Relaxed surfaces of SrPdO3 (Pbca)

Miller indices refer to the conventional cell with roughly a = 10.6 Å, b = 9.4 Å, c = 5.5 Å. A slab's termination, or an adsorbate's site, needn't be the most stable one. Unless it was free, the lattice is the bulk crystal's, which may come from another functional.

A (121) slab (96 O, 32 Pd and 32 Sr atoms), relaxed in r2SCAN with the first 80 atoms held:
160
Lattice="11.9851 0 0 -4.8215 13.477 0 0 0 30.72" pbc="T T F"
Pd -0.223 3.288 12.026
O 5.037 9.049 12.114
Sr 1.829 5.674 12.153
O 0.837 8.049 12.173
O 0.369 1.395 12.257
O 4.577 6.026 12.618
Sr 3.034 1.747 12.721
O 3.831 11.815 12.727
Pd 5.604 10.834 12.812
Pd 5.176 4.136 12.851
O -1.528 9.863 12.914
O 7.355 9.879 12.927
O 9.991 3.221 13.006
Sr 1.737 13.242 12.969
O 5.783 2.217 13.065
Sr 2.942 9.315 13.537
O -2.733 12.628 13.527
O 6.149 12.642 13.544
O 8.786 5.984 13.623
Pd -0.982 11.673 13.645
Pd -1.429 5.005 13.706
O 0.789 10.694 13.728
O 0.323 4.05 13.824
O 3.425 4.036 13.808
Sr 6.632 7.363 13.815
O 8.613 0.984 14.286
O -0.417 13.457 14.345
Sr 7.838 3.436 14.382
O -0.883 6.815 14.438
O 2.219 6.799 14.424
Pd 3.971 5.844 14.54
Pd 4.398 12.542 14.501
Sr 11.362 1.454 14.631
O 5.743 4.863 14.624
O 4.997 10.652 14.733
O 2.042 1.806 15.095
O 4.537 7.629 15.237
O 8.738 8.629 15.178
Sr 7.746 11.004 15.198
Pd -2.187 13.39 15.325
Pd 9.351 6.713 15.395
Sr -0.582 9.099 15.522
O -1.574 11.474 15.542
O 2.626 12.475 15.483
O 9.943 4.82 15.625
O 2.167 9.451 15.987
O 6.242 1.763 16.096
Sr 0.623 5.172 16.089
Pd 8.015 0.783 16.18
Pd 2.765 7.561 16.219
Sr 4.147 3.19 16.338
O -3.939 13.288 16.282
O 4.944 13.304 16.296
O 3.372 5.642 16.434
O 7.58 6.646 16.375
O -0.323 2.577 16.896
O 8.56 2.59 16.912
Sr 0.531 12.74 16.905
Pd 1.429 1.621 17.014
O 6.375 9.409 16.992
O 3.2 0.642 17.097
Pd 8.146 8.431 17.075
O -2.088 7.475 17.193
O 1.014 7.461 17.177
Sr 4.222 10.788 17.183
O 1.994 3.405 17.714
O 6.202 4.409 17.655
Sr 5.427 6.861 17.751
O -3.293 10.241 17.806
O -0.191 10.224 17.793
Pd 6.809 2.491 17.869
Pd 1.56 9.269 17.908
Sr 8.951 4.88 17.999
O 3.332 8.288 17.993
O 7.408 0.6 18.102
O -0.369 5.231 18.463
O 6.327 12.055 18.547
Sr 10.156 0.952 18.567
O 2.127 11.054 18.606
Pd 0.223 3.338 18.694
O 4.075 0.029 7.911
O 1.786 1.81 8.473
Pd -2.5 13.338 8.729
Sr 4.291 2.159 8.87
O 7.175 5.562 8.963
O -2.182 11.498 9.02
O 6.946 2.502 9.228
Sr 0.13 11.711 9.321
Pd 7.566 0.584 9.45
O 6.065 8.334 9.443
O 3.795 12.515 9.389
Pd 7.921 7.228 9.5
O 9.604 6.412 9.714
O -4.321 13.326 9.694
Sr 4.236 10.128 9.849
O 2.81 6.923 10.104
Sr 8.979 4.133 10.238
Pd 1.45 8.221 10.182
O 8.547 9.067 10.25
O -0.277 9.241 10.157
Pd 1.027 1.657 10.292
O -0.803 2.521 10.274
Sr 5.176 6.079 10.254
O 5.801 0.611 10.392
O 2.805 0.682 10.43
O 1.978 10.101 10.859
O 6.237 11.032 10.924
O 4.654 3.405 11.021
Sr 10.401 0.112 11.078
Pd 6.802 9.078 11.127
O 8.136 1.365 11.211
Pd 6.403 2.409 11.155
O 1.57 3.411 11.152
Sr -3.128 11.422 11.236
O 7.313 7.181 11.347
Sr -1.794 7.595 11.75
O -0.364 11.859 11.729
O -0.812 5.21 11.817
O 6.975 4.164 11.896
Pd 0.236 9.962 11.941
O 5.011 2.462 18.824
Pd 6.927 10.142 18.779
O 0.812 1.416 18.903
O 7.528 8.244 18.991
Sr -3.027 12.508 18.97
O -0.149 12.922 19.373
O 3.849 5.261 19.509
Sr -1.693 8.681 19.484
O 10.415 3.216 19.568
Pd 5.582 4.217 19.565
Sr 1.584 6.514 19.642
Pd 0.361 11.025 19.593
O 7.331 3.221 19.699
O 0.927 9.072 19.796
O 5.186 10.002 19.861
O 9.181 5.944 20.29
O 6.184 6.015 20.328
O 0.803 4.106 20.446
Pd -1.027 4.97 20.428
Sr 6.809 0.548 20.466
Sr 3.006 2.494 20.482
O -1.384 11.037 20.471
Pd 5.714 11.882 20.538
O 7.44 10.863 20.563
O 4.354 13.18 20.616
Sr 2.928 9.975 20.871
O 2.381 0.215 21.006
O -0.5 6.778 21.027
Pd -0.758 12.875 21.22
Pd 4.419 6.042 21.27
O 3.369 7.588 21.331
O 1.099 11.77 21.277
Sr 7.033 8.393 21.399
O 5.039 4.124 21.492
O -2.64 8.606 21.7
O 4.81 1.065 21.757
Sr 7.694 4.467 21.85
Pd -2.322 6.765 21.991
O 10.199 4.817 22.248
O 7.91 6.597 22.809

A (201) slab (72 O, 24 Pd and 24 Sr atoms), relaxed in r2SCAN:
120
Lattice="9.45 0 0 0 15.1764 0 0 0 26.7489" pbc="T T F"
O 5.825 7.636 6.726
Pd 6.988 6.936 7.919
Sr 3.734 7.151 7.887
O 2.508 12.616 7.885
Pd 2.521 10.801 8.115
O 7.907 5.226 8.197
O 1.616 8.93 8.207
O 0.601 3.229 8.342
O 8.609 14.583 8.252
Sr 3.942 14.536 8.658
O 3.862 9.614 8.93
O 6.175 0.252 9.102
Pd 2.166 2.544 9.147
O 5.573 6.212 9.122
Pd 7.134 13.752 9.062
O 1.59 0.514 9.199
O 2.892 4.344 9.19
O 8 11.843 9.186
Sr 8.35 1.682 9.277
Sr 0.724 5.38 9.605
Sr 0.676 13.293 9.682
O 7.89 7.072 9.765
Sr 8.691 9.458 9.761
Pd 7.062 5.185 10.003
O 1.777 10.894 9.953
O 5.522 12.778 10.022
O 3.803 1.489 10.133
O 6.334 3.33 10.116
O 2.965 7.084 10.148
Pd 2.359 8.966 10.083
Pd 7.044 11.83 10.933
O 7.707 13.701 10.928
Pd 2.311 0.565 11.035
O 1.59 2.404 11.005
O 8.532 4.272 10.992
O 6.334 9.935 10.964
O 3.083 13.87 10.988
O 0.846 8.201 11.15
Sr 3.992 3.833 11.355
Sr 5.52 0.09 11.54
Sr 5.502 7.55 11.519
Sr 3.997 11.393 11.545
O 6.315 5.181 11.889
O 3.189 8.983 11.917
O 8.577 10.891 11.897
O 7.846 1.456 11.988
Pd 7.079 3.303 11.958
Pd 2.32 7.146 12.043
O 0.811 14.714 11.996
O 1.538 5.313 12.09
O 7.819 8.016 12.831
Pd 7.093 9.928 12.825
O 6.305 11.749 12.842
O 3.06 0.478 12.929
O 5.599 2.348 12.918
O 3.83 6.2 12.928
O 1.61 11.899 12.899
Pd 2.336 13.788 12.891
Sr 8.655 5.658 13.312
Sr 0.764 1.928 13.377
Sr 0.795 9.519 13.437
Sr 8.686 13.248 13.372
O 7.84 3.277 13.85
O 5.62 8.976 13.821
O 3.851 12.828 13.831
O 6.39 14.698 13.82
Pd 7.114 1.389 13.858
O 3.145 3.427 13.907
Pd 2.357 5.249 13.924
O 1.631 7.16 13.918
Pd 7.13 8.03 14.706
O 7.912 9.863 14.659
O 8.639 0.462 14.753
O 6.261 6.193 14.832
Pd 2.371 11.874 14.791
O 1.604 13.721 14.761
O 0.873 4.285 14.852
O 3.135 9.995 14.86
Sr 5.453 3.784 15.204
Sr 3.948 7.626 15.23
Sr 3.93 15.087 15.209
Sr 5.458 11.343 15.393
O 8.604 6.976 15.599
O 7.86 12.772 15.744
Pd 7.139 14.612 15.714
O 6.367 1.306 15.761
O 1.743 1.476 15.821
Pd 2.406 3.346 15.816
O 3.116 5.242 15.785
O 0.918 10.905 15.757
O 6.485 8.092 16.601
O 3.117 11.847 16.633
O 5.647 13.688 16.616
O 3.928 2.399 16.727
Pd 7.091 6.21 16.665
Pd 2.388 9.992 16.746
O 7.673 4.282 16.796
Sr 0.759 5.718 16.988
O 1.56 8.104 16.984
Sr 8.774 1.883 17.067
Sr 8.726 9.797 17.144
Sr 1.1 13.495 17.472
O 7.86 14.663 17.55
O 1.45 3.333 17.563
O 3.877 8.964 17.627
O 6.558 10.832 17.559
Pd 7.284 12.632 17.602
O 3.275 14.924 17.647
Pd 2.316 1.424 17.687
O 5.588 5.562 17.819
Sr 5.508 0.64 18.091
O 8.849 11.947 18.407
O 0.841 0.593 18.496
O 7.834 6.246 18.542
Pd 6.929 4.376 18.634
O 1.543 9.95 18.552
Pd 2.462 8.24 18.83
O 6.942 2.56 18.863
Sr 5.717 8.025 18.862
O 3.625 7.54 20.023
